Relaxed surfaces of S2Bi2Se (P321)

Miller indices refer to the conventional cell with roughly a = 10.7 Å, c = 19.8 Å. A slab's termination, or an adsorbate's site, needn't be the most stable one. Unless it was free, the lattice is the bulk crystal's, which may come from another functional.

A (0001) slab (28 Bi, 28 S and 14 Se atoms), relaxed in r2SCAN+rVV10:
70
Lattice="10.7039 0 0 -5.352 9.2699 0 0 0 31.1358" pbc="T T F"
Se 6.112 0.885 7.246
Se -0.761 2.207 7.243
Se 3.062 3.534 7.246
Se 6.882 4.85 7.246
Se 0 6.18 7.247
Se 3.821 7.507 7.243
Se -3.06 8.825 7.243
Bi 8.408 0.438 8.846
Bi 1.527 1.77 8.846
Bi 5.352 3.09 8.84
Bi -1.525 4.412 8.848
Bi 2.294 5.743 8.848
Bi 6.121 7.063 8.846
Bi -0.769 8.385 8.848
S 0 0 10.695
S 3.819 1.324 10.702
S 7.648 2.645 10.702
S 0.777 3.974 10.685
S 4.59 5.301 10.702
S -2.299 6.609 10.685
S 1.521 7.956 10.685
Bi -0.762 2.217 12.534
Bi 3.813 7.502 12.534
Bi -3.051 8.821 12.534
Bi 6.112 0.888 12.558
Bi 3.065 3.533 12.558
Bi 6.879 4.849 12.558
Bi 0 6.18 12.567
S 8.418 0.472 13.935
S 1.552 1.744 13.935
S 6.086 7.054 13.935
S 5.352 3.09 13.986
S -1.515 4.42 13.976
S 2.281 5.747 13.976
S -0.766 8.372 13.976
S 4.586 0.898 17.16
S 0.734 2.216 17.201
S 7.633 3.522 17.16
S 3.837 4.849 17.16
S 0 6.18 17.15
S -3.8 7.526 17.201
S 3.066 8.798 17.201
Bi 2.301 0.449 18.602
Bi 9.165 1.768 18.602
Bi 5.352 3.09 18.569
Bi 1.527 4.421 18.578
Bi -2.287 5.737 18.578
Bi 4.59 7.053 18.602
Bi 0.76 8.382 18.578
S 0 0 20.441
S -0.762 3.969 20.433
S 2.296 6.625 20.433
S -1.533 7.945 20.433
S 6.873 1.314 20.451
S 3.053 2.66 20.451
S 6.129 5.296 20.451
Bi 4.583 0.885 22.287
Bi 0.769 2.207 22.29
Bi 7.646 3.527 22.287
Bi 3.827 4.858 22.287
Bi 0 6.18 22.295
Bi -3.825 7.5 22.29
Bi 3.056 8.832 22.29
Se 2.292 0.444 23.892
Se 9.173 1.762 23.892
Se 5.352 3.09 23.889
Se 1.53 4.419 23.89
Se -2.29 5.735 23.89
Se 4.591 7.063 23.892
Se 0.76 8.385 23.89

A (0001) slab (28 Bi, 28 S and 14 Se atoms), relaxed in r2SCAN+rVV10:
70
Lattice="10.7039 0 0 -5.352 9.2699 0 0 0 31.2212" pbc="T T F"
S 4.592 0.885 7.247
S 0.761 2.207 7.246
S 7.642 3.535 7.247
S 3.822 4.851 7.247
S 0 6.18 7.25
S -3.821 7.507 7.246
S 3.06 8.826 7.246
Bi 2.298 0.439 8.656
Bi 9.175 1.771 8.656
Bi 5.352 3.09 8.656
Bi 1.526 4.412 8.659
Bi -2.294 5.743 8.659
Bi 4.583 7.06 8.656
Bi 0.768 8.385 8.659
S 0 0 10.516
S 6.886 1.327 10.52
S 3.058 2.643 10.52
S -0.777 3.974 10.506
S 6.112 5.3 10.52
S 2.299 6.61 10.506
S -1.522 7.955 10.506
Bi 0.761 2.216 12.342
Bi -3.813 7.503 12.342
Bi 3.053 8.821 12.342
Bi 4.594 0.887 12.369
Bi 7.638 3.535 12.369
Bi 3.823 4.847 12.369
Bi 0 6.18 12.377
Se 2.286 0.465 13.941
Se 9.158 1.748 13.941
Se 4.611 7.057 13.941
Se 5.352 3.09 13.99
Se 1.517 4.417 13.978
Se -2.285 5.748 13.978
Se 0.769 8.375 13.978
Se 6.121 0.895 17.243
Se 3.067 3.522 17.243
Se 6.868 4.853 17.243
Se 0 6.18 17.231
Se -0.74 2.213 17.28
Se 3.806 7.522 17.28
Se -3.065 8.805 17.28
Bi 5.352 3.09 18.844
Bi 8.405 0.449 18.879
Bi 1.539 1.767 18.879
Bi -1.529 4.423 18.853
Bi 2.286 5.735 18.853
Bi 6.113 7.054 18.879
Bi -0.758 8.383 18.853
S 0 0 20.705
S 3.83 1.314 20.715
S 7.651 2.66 20.715
S 0.76 3.97 20.701
S 4.575 5.296 20.715
S -2.294 6.627 20.701
S 1.534 7.943 20.701
Bi 6.12 0.885 22.562
Bi -0.769 2.21 22.565
Bi 3.058 3.527 22.562
Bi 6.878 4.858 22.562
Bi 0 6.18 22.565
Bi 3.823 7.499 22.565
Bi -3.054 8.831 22.565
S 8.412 0.444 23.975
S 1.531 1.763 23.975
S 5.352 3.09 23.972
S -1.53 4.419 23.974
S 2.29 5.735 23.974
S 6.113 7.062 23.975
S -0.76 8.385 23.974
